Relaxed structures: I4/mmm Ba4As2O(001) on I-42d CdGeAs2(100)

5 cells of Ba4As2O(001) on 2 of CdGeAs2(100), with [120] along [001]; the film is strained by +3.8% and −1.9% in the plane and −0.4% along its normal. The learned potential PET-MAD placed the film on the substrate, for up to three pairs of terminations. DFT then relaxed up to 6 Å on each side of the interface, with the rest of the substrate held and the rest of the film rigid, and the same atoms of each slab alone.

The interface (94 As, 60 Ba, 32 Cd, 32 Ge and 15 O atoms), relaxed in r2SCAN+rVV10:
233
Lattice="0 11.2657 0 -11.92 0 0 0 0 64" pbc="T T F"
Ge -9.542 1.925 7.611
Ge -3.582 1.925 7.611
Cd -8.89 8.522 8.957
Cd -2.93 8.522 8.957
As -6.963 6.931 9.18
As -1.003 6.931 9.18
As -9.697 3.547 9.336
As -3.737 3.547 9.336
As -7.97 1.732 9.494
As -2.01 1.732 9.494
As -10.715 10.197 9.502
As -4.755 10.197 9.502
Cd -11.816 2.871 10.841
Cd -5.856 2.871 10.841
Cd -8.752 5.803 10.796
Cd -2.792 5.803 10.796
Ge -6.031 8.477 10.815
Ge -0.071 8.477 10.815
Ge -9.02 0.016 10.944
Ge -3.06 0.016 10.944
As -7.477 9.884 12.214
As -1.517 9.884 12.214
As -10.596 7.047 12.302
As -4.636 7.047 12.302
As -10.305 1.415 12.435
As -4.345 1.415 12.435
As -7.441 4.24 12.493
As -1.481 4.24 12.493
Cd -5.96 0 13.843
Cd 0 0 13.843
Ge -8.94 2.816 13.843
Ge -2.98 2.816 13.843
Ge -5.96 5.633 13.843
Ge 0 5.633 13.843
Cd -8.94 8.449 13.843
Cd -2.98 8.449 13.843
As -10.43 4.225 15.162
As -4.47 4.225 15.162
As -7.621 1.408 15.333
As -1.661 1.408 15.333
As -7.279 7.041 15.333
As -1.319 7.041 15.333
As -10.43 9.857 15.504
As -4.47 9.857 15.504
Ge -8.94 0 16.823
Ge -2.98 0 16.823
Cd -5.96 2.816 16.823
Cd 0 2.816 16.823
Cd -8.94 5.633 16.823
Cd -2.98 5.633 16.823
Ge -5.96 8.449 16.823
Ge 0 8.449 16.823
As -7.45 9.857 18.142
As -1.49 9.857 18.142
As -10.259 1.408 18.313
As -4.299 1.408 18.313
As -10.601 7.041 18.313
As -4.641 7.041 18.313
As -7.45 4.225 18.484
As -1.49 4.225 18.484
Cd -5.96 0 19.803
Cd 0 0 19.803
Ge -8.94 2.816 19.803
Ge -2.98 2.816 19.803
Ge -5.96 5.633 19.803
Ge 0 5.633 19.803
Cd -8.94 8.449 19.803
Cd -2.98 8.449 19.803
As -10.43 4.225 21.122
As -4.47 4.225 21.122
As -7.621 1.408 21.293
As -1.661 1.408 21.293
As -7.279 7.041 21.293
As -1.319 7.041 21.293
As -10.43 9.857 21.464
As -4.47 9.857 21.464
Ge -8.94 0 22.783
Ge -2.98 0 22.783
Cd -5.96 2.816 22.783
Cd 0 2.816 22.783
Cd -8.94 5.633 22.783
Cd -2.98 5.633 22.783
Ge -5.96 8.449 22.783
Ge 0 8.449 22.783
As -7.45 9.857 24.102
As -1.49 9.857 24.102
As -10.259 1.408 24.273
As -4.299 1.408 24.273
As -10.601 7.041 24.273
As -4.641 7.041 24.273
As -7.45 4.225 24.444
As -1.49 4.225 24.444
Cd -5.96 0 25.763
Cd 0 0 25.763
Ge -8.94 2.816 25.763
Ge -2.98 2.816 25.763
Ge -5.96 5.633 25.763
Ge 0 5.633 25.763
Cd -8.94 8.449 25.763
Cd -2.98 8.449 25.763
As -4.493 4.195 27.143
As -10.396 4.259 27.127
As -1.371 6.978 27.205
As -7.254 7.056 27.231
As -7.641 1.41 27.328
As -1.622 1.45 27.253
As -10.467 9.828 27.344
As -4.45 9.909 27.306
Ge -5.868 8.486 28.633
Ge -0.137 8.49 28.615
Ge -3.068 0.096 28.681
Ge -8.951 11.11 28.748
Cd -11.826 2.782 28.792
Cd -2.888 5.542 28.816
Cd -8.916 5.74 28.793
Cd -6.072 2.891 28.912
As -1.861 9.632 29.952
As -7.428 9.681 30.067
As -4.516 7.212 30.223
As -10.455 7.591 30.236
As -10.433 0.945 30.33
As -4.168 1.52 30.265
As -1.148 4.392 30.58
As -7.651 4.362 30.651
Ge -11.213 5.636 31.44
Ge -6.486 6.496 31.444
Cd -11.585 9.973 31.476
Cd -8.628 1.992 31.869
Ba -1.374 1.528 31.965
Ba -4.842 10.103 31.993
Ba -5.465 3.241 32.536
Ba -2.35 6.51 32.74
Ba -8.796 8.549 32.963
As -10.465 5.506 33.645
As -5.708 7.101 33.744
As -7.453 0.643 33.785
As -0.808 9.691 33.838
As -2.893 3.178 34.165
Ba -10.247 10.928 35.855
Ba -8.944 2.89 36.059
Ba -0.575 4.153 36.096
Ba -7.899 6.28 36.131
Ba -3.059 8.671 36.084
Ba -1.841 0.775 36.19
Ba -5.346 1.849 36.168
Ba -11.463 7.566 36.183
O -9.009 8.644 36.2
Ba -6.646 9.772 36.228
Ba -4.254 5.226 36.3
O -11.346 1.857 36.535
O -6.681 4.061 36.548
O -1.9 6.417 36.476
O -4.236 10.845 36.576
As -7.827 0.738 38.434
As -3.059 2.991 38.434
As -10.211 5.244 38.434
As -5.443 7.498 38.434
As -0.675 9.751 38.434
Ba -11.405 1.865 39.118
Ba -6.637 4.119 39.118
Ba -1.869 6.372 39.118
Ba -9.021 8.625 39.118
Ba -4.253 10.878 39.118
Ba -7.829 0.739 41.691
Ba -3.061 2.993 41.691
Ba -10.213 5.246 41.691
Ba -5.445 7.499 41.691
Ba -0.677 9.752 41.691
As -11.405 1.866 42.377
As -6.637 4.119 42.377
As -1.869 6.372 42.377
As -9.021 8.625 42.377
As -4.253 10.878 42.377
O -7.828 0.74 44.698
Ba -1.869 0.74 44.699
Ba -5.444 1.865 44.7
Ba -9.021 2.993 44.699
O -3.06 2.993 44.698
Ba -0.676 4.118 44.7
O -10.212 5.246 44.698
Ba -4.253 5.246 44.699
Ba -7.828 6.371 44.7
Ba -11.405 7.499 44.699
O -5.444 7.499 44.698
Ba -3.06 8.625 44.7
Ba -6.637 9.752 44.699
O -0.676 9.752 44.698
Ba -10.212 10.878 44.7
As -11.403 1.865 47.023
As -6.635 4.118 47.023
As -1.867 6.371 47.023
As -9.019 8.624 47.023
As -4.251 10.877 47.023
Ba -7.829 0.739 47.707
Ba -3.061 2.992 47.707
Ba -10.213 5.245 47.707
Ba -5.445 7.498 47.707
Ba -0.677 9.751 47.707
Ba -11.405 1.866 50.279
Ba -6.637 4.119 50.279
Ba -1.869 6.372 50.279
Ba -9.021 8.625 50.279
Ba -4.253 10.878 50.279
As -7.829 0.739 50.965
As -3.061 2.992 50.965
As -10.213 5.246 50.965
As -5.445 7.499 50.965
As -0.677 9.752 50.965
Ba -5.443 1.868 53.397
Ba -0.675 4.122 53.397
Ba -7.827 6.375 53.397
Ba -3.059 8.628 53.397
Ba -10.211 10.881 53.397
Ba -1.864 0.739 53.467
Ba -9.016 2.992 53.467
Ba -4.248 5.245 53.467
Ba -11.4 7.498 53.467
Ba -6.632 9.751 53.467
O -11.401 1.866 53.821
O -6.633 4.119 53.821
O -1.865 6.372 53.821
O -9.017 8.625 53.821
O -4.249 10.879 53.821
As -7.819 0.733 55.662
As -3.051 2.986 55.662
As -10.203 5.239 55.662
As -5.435 7.492 55.662
As -0.667 9.745 55.662
Ba -11.413 1.873 56.383
Ba -6.645 4.126 56.383
Ba -1.877 6.38 56.383
Ba -9.029 8.633 56.383
Ba -4.261 10.886 56.383

The strained slab of I4/mmm Ba4As2O(001) alone (30 As, 60 Ba and 15 O atoms), relaxed in r2SCAN+rVV10:
105
Lattice="0 11.2657 0 -11.92 0 0 0 0 38.4" pbc="T T F"
Ba -11.404 1.886 7.569
Ba -6.606 4.126 7.573
Ba -1.855 6.378 7.579
Ba -9.041 8.628 7.575
Ba -4.28 10.882 7.572
As -7.816 0.739 8.242
As -3.061 2.998 8.242
As -10.219 5.249 8.244
As -5.439 7.498 8.245
As -0.662 9.747 8.245
O -11.401 1.872 10.117
O -6.629 4.122 10.124
O -1.863 6.375 10.134
O -9.02 8.628 10.127
O -4.253 10.882 10.121
Ba -1.867 0.739 10.423
Ba -9.015 2.995 10.428
Ba -4.248 5.251 10.444
Ba -6.637 9.75 10.44
Ba -5.444 1.868 10.524
Ba -0.68 4.119 10.524
Ba -7.829 6.373 10.51
Ba -11.402 7.499 10.452
Ba -3.059 8.63 10.512
Ba -10.213 10.884 10.512
As -7.825 0.743 12.938
As -3.057 2.996 12.938
As -10.209 5.249 12.938
As -5.441 7.502 12.938
As -0.673 9.755 12.938
Ba -11.403 1.87 13.622
Ba -6.635 4.123 13.622
Ba -1.867 6.377 13.622
Ba -9.019 8.63 13.622
Ba -4.251 10.883 13.622
Ba -7.827 0.744 16.194
Ba -3.059 2.997 16.194
Ba -10.211 5.25 16.194
Ba -5.443 7.504 16.194
Ba -0.675 9.757 16.194
As -11.402 1.871 16.88
As -6.634 4.124 16.88
As -1.866 6.377 16.88
As -9.018 8.63 16.88
As -4.25 10.883 16.88
O -7.826 0.745 19.201
Ba -1.866 0.744 19.202
Ba -5.441 1.87 19.203
Ba -9.018 2.998 19.202
O -3.058 2.998 19.201
Ba -0.673 4.123 19.203
O -10.21 5.251 19.201
Ba -4.25 5.251 19.202
Ba -7.825 6.376 19.203
Ba -11.402 7.504 19.202
O -5.442 7.504 19.201
Ba -3.057 8.629 19.203
Ba -6.634 9.757 19.202
O -0.674 9.757 19.201
Ba -10.209 10.883 19.203
As -11.401 1.87 21.526
As -6.633 4.123 21.526
As -1.865 6.376 21.526
As -9.017 8.629 21.526
As -4.249 10.882 21.526
Ba -7.827 0.744 22.21
Ba -3.059 2.997 22.21
Ba -10.211 5.25 22.21
Ba -5.443 7.503 22.21
Ba -0.675 9.756 22.21
Ba -11.403 1.871 24.783
Ba -6.635 4.124 24.783
Ba -1.867 6.377 24.783
Ba -9.019 8.63 24.783
Ba -4.251 10.883 24.783
As -7.826 0.744 25.468
As -3.058 2.997 25.468
As -10.21 5.25 25.468
As -5.442 7.504 25.468
As -0.674 9.757 25.468
Ba -5.44 1.873 27.9
Ba -0.672 4.126 27.9
Ba -7.824 6.379 27.9
Ba -3.056 8.633 27.9
Ba -10.208 10.886 27.9
Ba -1.862 0.744 27.97
Ba -9.014 2.997 27.97
Ba -4.246 5.25 27.97
Ba -11.398 7.503 27.97
Ba -6.63 9.756 27.97
O -11.399 1.871 28.324
O -6.63 4.124 28.324
O -1.863 6.377 28.324
O -9.014 8.63 28.324
O -4.247 10.883 28.324
As -7.817 0.737 30.165
As -3.049 2.99 30.165
As -10.201 5.244 30.165
As -5.433 7.497 30.165
As -0.665 9.75 30.165
Ba -11.41 1.878 30.886
Ba -6.642 4.131 30.886
Ba -1.874 6.384 30.886
Ba -9.026 8.637 30.886
Ba -4.258 10.891 30.886

The interface (94 As, 60 Ba, 32 Cd, 32 Ge and 15 O atoms), relaxed in r2SCAN+rVV10:
233
Lattice="0 11.2657 0 -11.92 0 0 0 0 61.44" pbc="T T F"
As -7.054 0.452 6.62
As -1.094 0.452 6.62
As -11.176 10.051 6.827
As -5.216 10.051 6.827
Ge -8.968 11.015 8.174
Ge -3.008 11.015 8.174
Ge -6.465 8.421 8.277
Ge -0.505 8.421 8.277
Cd -6.384 2.296 8.355
Cd -0.424 2.296 8.355
Cd -8.351 6.512 8.463
Cd -2.391 6.512 8.463
As -10.137 1.492 9.492
As -4.177 1.492 9.492
As -10.712 7.091 9.498
As -4.752 7.091 9.498
As -7.474 4.28 9.712
As -1.514 4.28 9.712
As -7.612 9.88 9.838
As -1.652 9.88 9.838
Cd -11.797 0.12 11.083
Cd -5.838 0.12 11.083
Ge -8.937 2.848 11.097
Ge -2.977 2.848 11.097
Ge -11.874 5.62 11.072
Ge -5.914 5.62 11.072
Cd -9.107 8.306 11.206
Cd -3.147 8.306 11.206
As -10.43 4.225 12.429
As -4.47 4.225 12.429
As -7.621 1.408 12.6
As -1.661 1.408 12.6
As -7.279 7.041 12.6
As -1.319 7.041 12.6
As -10.43 9.857 12.771
As -4.47 9.857 12.771
Ge -8.94 0 14.09
Ge -2.98 0 14.09
Cd -5.96 2.816 14.09
Cd 0 2.816 14.09
Cd -8.94 5.633 14.09
Cd -2.98 5.633 14.09
Ge -5.96 8.449 14.09
Ge 0 8.449 14.09
As -7.45 9.857 15.409
As -1.49 9.857 15.409
As -10.259 1.408 15.58
As -4.299 1.408 15.58
As -10.601 7.041 15.58
As -4.641 7.041 15.58
As -7.45 4.225 15.751
As -1.49 4.225 15.751
Cd -5.96 0 17.07
Cd 0 0 17.07
Ge -8.94 2.816 17.07
Ge -2.98 2.816 17.07
Ge -5.96 5.633 17.07
Ge 0 5.633 17.07
Cd -8.94 8.449 17.07
Cd -2.98 8.449 17.07
As -10.43 4.225 18.389
As -4.47 4.225 18.389
As -7.621 1.408 18.56
As -1.661 1.408 18.56
As -7.279 7.041 18.56
As -1.319 7.041 18.56
As -10.43 9.857 18.73
As -4.47 9.857 18.73
Ge -8.94 0 20.05
Ge -2.98 0 20.05
Cd -5.96 2.816 20.05
Cd 0 2.816 20.05
Cd -8.94 5.633 20.05
Cd -2.98 5.633 20.05
Ge -5.96 8.449 20.05
Ge 0 8.449 20.05
As -7.45 9.857 21.369
As -1.49 9.857 21.369
As -10.259 1.408 21.54
As -4.299 1.408 21.54
As -10.601 7.041 21.54
As -4.641 7.041 21.54
As -7.45 4.225 21.71
As -1.49 4.225 21.71
Cd -5.96 0 23.03
Cd 0 0 23.03
Ge -8.94 2.816 23.03
Ge -2.98 2.816 23.03
Ge -5.96 5.633 23.03
Ge 0 5.633 23.03
Cd -8.94 8.449 23.03
Cd -2.98 8.449 23.03
As -10.43 4.225 24.349
As -4.47 4.225 24.349
As -7.621 1.408 24.52
As -1.661 1.408 24.52
As -7.279 7.041 24.52
As -1.319 7.041 24.52
As -10.43 9.857 24.691
As -4.47 9.857 24.691
Cd -5.682 2.552 25.974
Cd -11.866 2.751 25.997
Cd -9.069 5.744 25.961
Cd -3.095 5.751 25.958
Ge -5.964 8.501 26.032
Ge -0.014 8.52 25.981
Ge -8.968 11.192 26.049
Ge -2.986 11.26 26.042
As -7.376 4.132 27.134
As -1.298 10.086 27.345
As -1.51 4.314 27.419
As -10.613 7.191 27.529
As -7.51 9.774 27.492
As -10.304 1.329 27.599
As -4.711 7.084 27.563
As -4.255 1.229 27.756
Ge -8.414 2.513 28.599
Cd -2.591 8.213 28.617
Ge -6.369 5.624 28.729
Ge -2.716 2.853 28.941
Ge -0.108 5.75 28.895
Cd -8.356 7.539 29.022
Cd -6.651 0.313 29.318
As -10.118 4.271 29.692
Cd -11.694 2.094 29.899
As -4.914 3.848 29.965
Ba -10.949 9.842 29.974
As -1.303 7.643 30.81
Ba -3.398 0.558 31.206
Ba -5.407 7.553 31.156
Ba -7.602 2.849 31.629
Ba -1.372 4.584 31.593
As -8.855 7.593 31.662
As -9.784 5.328 31.894
As -6.647 10.969 31.956
As -0.194 1.292 32.293
As -4.64 4.25 32.365
As -2.731 8.856 32.438
Ba -11.767 7.475 33.797
Ba -9.506 0.531 34.167
O -1.082 5.149 34.35
Ba -7.184 5.286 34.385
Ba -4.801 9.717 34.549
O -8.245 2.833 34.571
Ba -2.312 2.831 34.636
Ba -5.889 1.781 34.746
Ba -10.675 3.955 34.716
Ba -3.427 6.374 34.698
Ba -8.282 8.589 34.726
Ba -1.135 10.665 34.739
O -3.509 0.653 34.943
O -5.894 7.386 34.918
O -10.633 9.62 34.92
As -11.855 1.763 36.847
As -4.703 4.016 36.847
As -9.471 6.269 36.847
As -2.319 8.522 36.847
As -7.087 10.775 36.847
Ba -3.509 0.637 37.531
Ba -8.277 2.89 37.531
Ba -1.125 5.143 37.531
Ba -5.893 7.396 37.531
Ba -10.661 9.649 37.531
Ba -11.853 1.764 40.104
Ba -4.701 4.017 40.104
Ba -9.469 6.27 40.104
Ba -2.317 8.523 40.104
Ba -7.085 10.777 40.104
As -3.51 0.637 40.789
As -8.277 2.891 40.789
As -1.125 5.144 40.789
As -5.894 7.397 40.789
As -10.662 9.65 40.789
Ba -9.471 0.637 43.112
O -11.854 1.765 43.11
Ba -5.894 1.764 43.112
Ba -2.318 2.89 43.112
Ba -10.662 4.017 43.112
O -4.702 4.018 43.11
Ba -7.087 5.143 43.112
O -9.47 6.271 43.11
Ba -3.51 6.271 43.112
Ba -11.855 7.396 43.112
Ba -8.278 8.524 43.112
O -2.318 8.524 43.11
Ba -4.702 9.649 43.112
O -7.086 10.777 43.11
Ba -1.126 10.777 43.112
As -3.511 0.636 45.436
As -8.279 2.889 45.436
As -1.127 5.143 45.436
As -5.895 7.396 45.436
As -10.663 9.649 45.436
Ba -11.853 1.764 46.12
Ba -4.701 4.017 46.12
Ba -9.469 6.27 46.12
Ba -2.317 8.523 46.12
Ba -7.085 10.776 46.12
Ba -3.509 0.637 48.692
Ba -8.277 2.891 48.692
Ba -1.125 5.144 48.692
Ba -5.893 7.397 48.692
Ba -10.661 9.65 48.692
As -11.854 1.764 49.378
As -4.702 4.017 49.378
As -9.47 6.27 49.378
As -2.317 8.523 49.378
As -7.085 10.777 49.378
Ba -9.472 0.64 51.81
Ba -2.32 2.893 51.81
Ba -7.087 5.146 51.81
Ba -11.856 7.399 51.81
Ba -4.704 9.652 51.81
Ba -5.898 1.763 51.88
Ba -10.666 4.016 51.88
Ba -3.514 6.27 51.88
Ba -8.282 8.523 51.88
Ba -1.13 10.776 51.88
O -3.513 0.638 52.233
O -8.281 2.891 52.233
O -1.129 5.144 52.233
O -5.897 7.397 52.233
O -10.665 9.65 52.233
As -11.863 1.757 54.074
As -4.711 4.01 54.074
As -9.479 6.263 54.074
As -2.327 8.517 54.074
As -7.095 10.77 54.074
Ba -3.502 0.645 54.796
Ba -8.27 2.898 54.796
Ba -1.117 5.151 54.796
Ba -5.886 7.404 54.796
Ba -10.653 9.657 54.796
